Relaxed structures: P63/mcm Mn5Ge3(0001) on P63mc InN(0001)A

1 cell of Mn5Ge3(0001) on 4 of InN(0001)A, with [2-1-10] along [11-20]; the film is strained by −1.2% and −1.2% in the plane and +1.3% along its normal. The learned potential PET-MAD placed the film on the substrate, for up to three pairs of terminations. DFT then relaxed up to 6 Å on each side of the interface, with the rest of the substrate held and the rest of the film rigid, and the same atoms of each slab alone.

The interface (15 Ge, 32 In, 25 Mn and 32 N atoms), relaxed in r2SCAN+rVV10:
104
Lattice="7.0808 0 0 -3.5404 6.1322 0 0 0 48" pbc="T T F"
N 3.545 2.076 6.588
N -1.799 5.09 6.592
N 1.802 5.083 6.595
In 1.969 0.907 7.208
In 5.117 0.903 7.206
In 3.544 4.084 7.171
In -0.001 4.304 7.207
N 1.759 1.03 9.365
N 5.324 1.029 9.362
N 0 4.071 9.364
N 3.54 4.085 9.392
In 3.541 2.064 10.045
In -1.789 5.098 10.043
In 1.789 5.098 10.043
In 0 2.042 10.062
N 0 2.044 12.211
N 3.54 2.044 12.211
N -1.77 5.11 12.211
N 1.77 5.11 12.211
In 1.77 1.022 12.905
In 5.311 1.022 12.905
In 0 4.088 12.905
In 3.54 4.088 12.905
N 1.77 1.022 15.072
N 5.311 1.022 15.072
N 0 4.088 15.072
N 3.54 4.088 15.072
In 0 2.044 15.767
In 3.54 2.044 15.767
In -1.77 5.11 15.767
In 1.77 5.11 15.767
N 0 2.044 17.934
N 3.54 2.044 17.934
N -1.77 5.11 17.934
N 1.77 5.11 17.934
In 1.77 1.022 18.628
In 5.311 1.022 18.628
In 0 4.088 18.628
In 3.54 4.088 18.628
N 1.77 1.022 20.796
N 5.311 1.022 20.796
N 0 4.088 20.796
N 3.54 4.088 20.796
In 0 2.044 21.49
In 3.54 2.044 21.49
In -1.77 5.11 21.49
In 1.77 5.11 21.49
N 0 2.044 23.651
N 3.537 2.064 23.681
N -1.786 5.096 23.68
N 1.79 5.103 23.681
In 1.764 1.019 24.304
In 5.312 1.028 24.303
In 0.005 4.084 24.305
In 3.54 4.087 24.409
N 1.75 1.017 26.464
N 5.317 1.042 26.464
N 0.013 4.073 26.467
N 3.54 4.086 26.7
In 3.529 1.928 27.213
In 0 2.044 27.201
In -1.667 5.158 27.217
In 1.679 5.177 27.213
Mn 3.543 4.086 28.806
N -0.002 2.038 29.336
Ge 2.911 2.001 29.979
Ge -1.42 4.577 29.986
Ge 2.049 5.669 29.981
Mn 0.806 0.608 30.328
Mn 5.441 2.057 30.338
Mn 0.831 3.445 30.342
Mn 0 6.128 31.28
Mn 3.539 4.084 31.362
Ge 4.268 2.04 32.653
Ge 1.402 4.473 32.655
Ge -2.137 5.738 32.654
Mn 6.229 0.56 32.762
Mn 1.704 2.042 32.764
Mn -0.859 3.515 32.761
Mn 3.538 4.085 33.899
Mn -0.002 6.129 33.917
Mn 0.852 0.56 35.171
Ge 2.793 2.04 35.171
Mn 5.369 2.04 35.171
Mn 0.852 3.52 35.171
Ge -1.401 4.461 35.171
Ge 2.14 5.751 35.171
Mn 3.538 4.084 36.433
Mn -0.003 6.128 36.433
Mn 6.224 0.56 37.694
Mn 1.706 2.04 37.694
Ge 4.282 2.04 37.694
Mn -0.857 3.52 37.694
Ge 1.395 4.461 37.694
Ge -2.145 5.751 37.694
Mn 3.538 4.084 38.955
Mn -0.003 6.128 38.955
Mn 0.852 0.56 40.217
Ge 2.793 2.04 40.217
Mn 5.369 2.04 40.217
Mn 0.852 3.52 40.217
Ge -1.401 4.461 40.217
Ge 2.14 5.751 40.217
Mn 3.538 4.084 41.478

The strained slab of P63/mcm Mn5Ge3(0001) alone (15 Ge and 25 Mn atoms), relaxed in r2SCAN+rVV10:
40
Lattice="7.0808 0 0 -3.5404 6.1322 0 0 0 25.92" pbc="T T F"
Mn 3.54 4.078 6.488
Ge 2.79 1.995 7.668
Ge -1.36 4.469 7.666
Ge 2.113 5.769 7.669
Mn 0.857 0.508 8.101
Mn 5.331 2.055 8.1
Mn 0.893 3.538 8.101
Mn -0.001 6.122 9.013
Mn 3.542 4.078 9.186
Ge 4.264 2.031 10.45
Mn 6.228 0.545 10.498
Mn 1.718 2.041 10.5
Mn -0.863 3.519 10.499
Ge 1.407 4.477 10.451
Ge -2.129 5.729 10.452
Mn 3.54 4.078 11.721
Mn 0 6.123 11.699
Mn 0.854 0.554 12.96
Ge 2.795 2.034 12.96
Mn 5.371 2.034 12.96
Mn 0.854 3.514 12.96
Ge -1.399 4.456 12.96
Ge 2.142 5.745 12.96
Mn 3.54 4.079 14.221
Mn -0.001 6.123 14.221
Mn 6.226 0.554 15.483
Mn 1.708 2.034 15.483
Ge 4.284 2.034 15.483
Mn -0.855 3.514 15.483
Ge 1.397 4.456 15.483
Ge -2.143 5.745 15.483
Mn 3.54 4.079 16.744
Mn -0.001 6.123 16.744
Mn 0.854 0.554 18.006
Ge 2.795 2.034 18.006
Mn 5.371 2.034 18.006
Mn 0.854 3.514 18.006
Ge -1.399 4.456 18.006
Ge 2.142 5.745 18.006
Mn 3.54 4.079 19.267

The interface (15 Ge, 32 In, 25 Mn and 32 N atoms), relaxed in r2SCAN+rVV10:
104
Lattice="7.0808 0 0 -3.5404 6.1322 0 0 0 48" pbc="T T F"
N 3.545 2.076 7.063
N -1.799 5.09 7.067
N 1.802 5.083 7.07
In 3.544 4.084 7.646
In 1.969 0.907 7.684
In 5.117 0.903 7.681
In -0.001 4.304 7.682
N 1.759 1.03 9.84
N 5.324 1.029 9.837
N 0 4.071 9.839
N 3.54 4.085 9.867
In 0 2.042 10.537
In 3.541 2.064 10.52
In -1.789 5.098 10.518
In 1.789 5.098 10.518
N 0 2.044 12.686
N 3.54 2.044 12.686
N -1.77 5.11 12.686
N 1.77 5.11 12.686
In 1.77 1.022 13.38
In 5.311 1.022 13.38
In 0 4.088 13.38
In 3.54 4.088 13.38
N 1.77 1.022 15.547
N 5.311 1.022 15.547
N 0 4.088 15.547
N 3.54 4.088 15.547
In 0 2.044 16.242
In 3.54 2.044 16.242
In -1.77 5.11 16.242
In 1.77 5.11 16.242
N 0 2.044 18.409
N 3.54 2.044 18.409
N -1.77 5.11 18.409
N 1.77 5.11 18.409
In 1.77 1.022 19.103
In 5.311 1.022 19.103
In 0 4.088 19.103
In 3.54 4.088 19.103
N 1.77 1.022 21.27
N 5.311 1.022 21.27
N 0 4.088 21.27
N 3.54 4.088 21.27
In 0 2.044 21.965
In 3.54 2.044 21.965
In -1.77 5.11 21.965
In 1.77 5.11 21.965
N 0 2.044 24.101
N 3.549 2.067 24.16
N -1.795 5.106 24.16
N 1.786 5.091 24.16
In 1.761 1.038 24.781
In 5.329 1.022 24.78
In -0.01 4.072 24.78
In 3.54 4.088 24.897
N 5.374 1.02 26.923
N 1.741 1.077 26.925
N -0.034 4.034 26.922
N 3.54 4.089 27.262
In 3.574 1.911 27.701
In 0.001 2.044 27.748
In 1.636 5.149 27.699
In -1.669 5.205 27.702
Mn 3.537 4.09 29.412
Mn 3.548 0.005 29.722
N 0.002 2.048 29.93
Ge 2.872 2.055 30.802
Ge -1.443 4.533 30.792
Ge 2.114 5.69 30.807
Mn 0.814 0.634 30.97
Mn 5.449 2.051 30.963
Mn 0.816 3.46 30.967
Mn 3.543 4.092 32.059
Mn 3.538 0.001 32.16
Mn 6.22 0.562 33.442
Mn 1.715 2.045 33.442
Ge 4.28 2.052 33.365
Mn -0.857 3.533 33.438
Ge 1.405 4.468 33.367
Ge -2.147 5.75 33.368
Mn 3.54 0.002 34.647
Mn 3.54 4.089 34.617
Mn 0.854 0.566 35.878
Ge 2.795 2.046 35.878
Mn 5.371 2.046 35.878
Mn 0.854 3.526 35.878
Ge -1.399 4.467 35.878
Ge 2.142 5.757 35.878
Mn 3.54 0.002 37.139
Mn 3.54 4.09 37.139
Mn 6.226 0.566 38.401
Mn 1.708 2.046 38.401
Ge 4.284 2.046 38.401
Mn -0.855 3.526 38.401
Ge 1.397 4.467 38.401
Ge -2.143 5.757 38.401
Mn 3.54 0.002 39.662
Mn 3.54 4.09 39.662
Mn 0.854 0.566 40.924
Ge 2.795 2.046 40.924
Mn 5.371 2.046 40.924
Mn 0.854 3.526 40.924
Ge -1.399 4.467 40.924
Ge 2.142 5.757 40.924

The strained slab of P63/mcm Mn5Ge3(0001) alone (15 Ge and 25 Mn atoms), relaxed in r2SCAN+rVV10:
40
Lattice="7.0808 0 0 -3.5404 6.1322 0 0 0 25.6" pbc="T T F"
Mn 3.537 0.005 6.979
Mn 3.534 4.095 6.979
Ge 2.755 2.05 8.128
Ge -1.386 4.441 8.129
Ge 2.154 5.79 8.135
Mn 0.883 0.512 8.593
Mn 5.298 2.05 8.594
Mn 0.882 3.587 8.597
Mn 3.534 0.005 9.628
Mn 3.535 4.092 9.628
Ge 4.259 2.048 10.933
Ge 1.402 4.487 10.935
Ge -2.139 5.742 10.933
Mn 6.215 0.56 10.97
Mn 1.712 2.049 10.975
Mn -0.866 3.538 10.971
Mn 3.534 0.004 12.195
Mn 3.534 4.092 12.195
Mn 0.848 0.568 13.431
Ge 2.789 2.048 13.431
Mn 5.366 2.048 13.431
Mn 0.848 3.528 13.431
Ge -1.404 4.469 13.431
Ge 2.136 5.759 13.431
Mn 3.534 0.004 14.692
Mn 3.534 4.092 14.692
Mn 6.22 0.568 15.954
Mn 1.703 2.048 15.954
Ge 4.279 2.048 15.954
Mn -0.861 3.528 15.954
Ge 1.392 4.469 15.954
Ge -2.149 5.759 15.954
Mn 3.534 0.004 17.215
Mn 3.534 4.092 17.215
Mn 0.848 0.568 18.476
Ge 2.789 2.048 18.476
Mn 5.366 2.048 18.476
Mn 0.848 3.528 18.476
Ge -1.404 4.469 18.476
Ge 2.136 5.759 18.476

The interface (15 Ge, 32 In, 25 Mn and 32 N atoms), relaxed in r2SCAN+rVV10:
104
Lattice="7.0808 0 0 -3.5404 6.1322 0 0 0 48" pbc="T T F"
N 3.545 2.076 6.635
N -1.799 5.09 6.639
N 1.802 5.083 6.642
In 3.544 4.084 7.218
In 1.969 0.907 7.255
In 5.117 0.903 7.253
In -0.001 4.304 7.254
N 1.759 1.03 9.412
N 5.324 1.029 9.409
N 0 4.071 9.411
N 3.54 4.085 9.439
In 0 2.042 10.109
In 3.541 2.064 10.092
In -1.789 5.098 10.09
In 1.789 5.098 10.09
N 0 2.044 12.258
N 3.54 2.044 12.258
N -1.77 5.11 12.258
N 1.77 5.11 12.258
In 1.77 1.022 12.952
In 5.311 1.022 12.952
In 0 4.088 12.952
In 3.54 4.088 12.952
N 1.77 1.022 15.119
N 5.311 1.022 15.119
N 0 4.088 15.119
N 3.54 4.088 15.119
In 0 2.044 15.814
In 3.54 2.044 15.814
In -1.77 5.11 15.814
In 1.77 5.11 15.814
N 0 2.044 17.981
N 3.54 2.044 17.981
N -1.77 5.11 17.981
N 1.77 5.11 17.981
In 1.77 1.022 18.675
In 5.311 1.022 18.675
In 0 4.088 18.675
In 3.54 4.088 18.675
N 1.77 1.022 20.843
N 5.311 1.022 20.843
N 0 4.088 20.843
N 3.54 4.088 20.843
In 0 2.044 21.537
In 3.54 2.044 21.537
In -1.77 5.11 21.537
In 1.77 5.11 21.537
N 0.001 2.045 23.719
N 3.525 2.049 23.709
N -1.764 5.095 23.71
N 1.783 5.124 23.709
In 1.768 1.003 24.378
In 5.296 1.036 24.378
In 0.02 4.096 24.378
In 3.541 4.089 24.391
N 1.756 0.968 26.555
N 5.272 1.066 26.555
N 0.058 4.104 26.555
N 3.542 4.09 26.572
In 0.002 2.046 27.178
In 3.487 2.047 27.276
In -1.742 5.064 27.276
In 1.8 5.159 27.276
N 0.003 2.048 29.326
Ge 2.936 2.059 29.958
Ge -1.47 4.583 29.959
Ge 2.087 5.636 29.957
Mn 0.814 0.636 30.348
Mn 5.457 2.053 30.348
Mn 0.821 3.454 30.351
Mn 3.546 0.006 31.276
Mn 3.545 4.094 31.3
Ge 4.278 2.05 32.672
Ge 1.408 4.481 32.67
Ge -2.132 5.751 32.671
Mn 6.234 0.574 32.806
Mn 1.709 2.05 32.806
Mn -0.848 3.526 32.805
Mn 3.546 0.006 33.925
Mn 3.545 4.094 33.93
Mn 0.86 0.57 35.202
Ge 2.801 2.05 35.202
Mn 5.377 2.05 35.202
Mn 0.86 3.53 35.202
Ge -1.393 4.471 35.202
Ge 2.148 5.761 35.202
Mn 3.546 0.006 36.464
Mn 3.546 4.094 36.464
Mn 6.232 0.57 37.725
Mn 1.714 2.05 37.725
Ge 4.29 2.05 37.725
Mn -0.849 3.53 37.725
Ge 1.403 4.471 37.725
Ge -2.137 5.761 37.725
Mn 3.546 0.006 38.986
Mn 3.546 4.094 38.986
Mn 0.86 0.57 40.248
Ge 2.801 2.05 40.248
Mn 5.377 2.05 40.248
Mn 0.86 3.53 40.248
Ge -1.393 4.471 40.248
Ge 2.148 5.761 40.248
Mn 3.546 0.006 41.509
Mn 3.546 4.094 41.509

The strained slab of P63/mcm Mn5Ge3(0001) alone (15 Ge and 25 Mn atoms), relaxed in r2SCAN+rVV10:
40
Lattice="7.0808 0 0 -3.5404 6.1322 0 0 0 25.6" pbc="T T F"
Ge 2.81 2.053 6.997
Ge -1.392 4.479 6.997
Ge 2.148 5.758 6.997
Mn 0.874 0.554 7.321
Mn 5.359 2.053 7.321
Mn 0.872 3.549 7.322
Mn 3.549 0.009 8.273
Mn 3.55 4.097 8.274
Mn 6.231 0.566 9.713
Mn 1.728 2.054 9.713
Ge 4.274 2.054 9.672
Mn -0.85 3.542 9.712
Ge 1.418 4.493 9.67
Ge -2.123 5.747 9.672
Mn 3.55 0.009 10.913
Mn 3.549 4.097 10.913
Mn 0.863 0.573 12.169
Ge 2.805 2.053 12.169
Mn 5.381 2.053 12.169
Mn 0.863 3.533 12.169
Ge -1.389 4.474 12.169
Ge 2.151 5.764 12.169
Mn 3.549 0.009 13.431
Mn 3.549 4.097 13.431
Mn 6.235 0.573 14.692
Mn 1.718 2.053 14.692
Ge 4.294 2.053 14.692
Mn -0.846 3.533 14.692
Ge 1.407 4.474 14.692
Ge -2.134 5.764 14.692
Mn 3.549 0.009 15.954
Mn 3.549 4.097 15.954
Mn 0.863 0.573 17.215
Ge 2.805 2.053 17.215
Mn 5.381 2.053 17.215
Mn 0.863 3.533 17.215
Ge -1.389 4.474 17.215
Ge 2.151 5.764 17.215
Mn 3.549 0.009 18.476
Mn 3.549 4.097 18.476
